Relaxed point defects in InGaTe2 (I4/mcm)

Each is one defect in a periodic cell, named by the atoms that it adds and removes. Nearby atoms may have rearranged, and its site needn't be the most stable one. Unless it was free, the lattice is the bulk crystal's, which may come from another functional.

One Te vacancy (Ga12In12Te23), relaxed in r2SCAN+rVV10:
47
Lattice="4.2049 4.2049 10.1149 0 0 20.2298 8.4098 -8.4098 0" pbc="T T T"
In 8.414 -8.228 1.684
In 4.387 -4.201 1.684
Te 2.712 -1.493 3.345
Ga 4.13 -0.075 5.045
Te 6.973 -5.642 6.687
Te 5.61 -1.489 6.727
Te 2.716 1.405 6.727
Ga 8.409 -4.206 8.39
In 4.278 -4.072 8.427
Ga 4.254 0.049 8.42
In 0.132 0.073 8.427
Te 9.869 -5.597 10.115
Te 7.018 -2.746 10.115
Te 2.789 -1.416 10.115
Te 5.671 1.466 10.115
Ga 8.409 -4.206 11.84
In 4.278 -4.072 11.802
Ga 4.254 0.049 11.809
In 0.132 0.073 11.802
Te 6.973 -5.642 13.542
Te 5.61 -1.489 13.503
Te 2.716 1.405 13.503
Te 9.811 -2.804 13.592
In 8.266 -0.121 15.083
In 4.084 4.061 15.083
Ga 4.13 -0.075 15.185
Ga 8.379 -4.236 15.325
Te 5.604 1.399 16.84
Te 2.712 -1.493 16.885
Te 9.86 -5.56 17.081
Te 7.054 -2.755 17.081
In 8.414 -8.228 18.546
In 4.387 -4.201 18.546
Ga 4.169 -0.036 18.537
Ga 8.525 -4.09 18.945
Te 6.789 -5.825 20.23
Te 5.639 -1.434 20.23
Te 2.771 1.434 20.23
Ga 8.525 -4.09 21.515
Ga 4.169 -0.036 21.923
Te 9.86 -5.56 23.379
Te 7.054 -2.755 23.379
Te 5.604 1.399 23.62
Ga 8.379 -4.236 25.135
In 8.266 -0.121 25.377
In 4.084 4.061 25.377
Te 9.811 -2.804 26.868
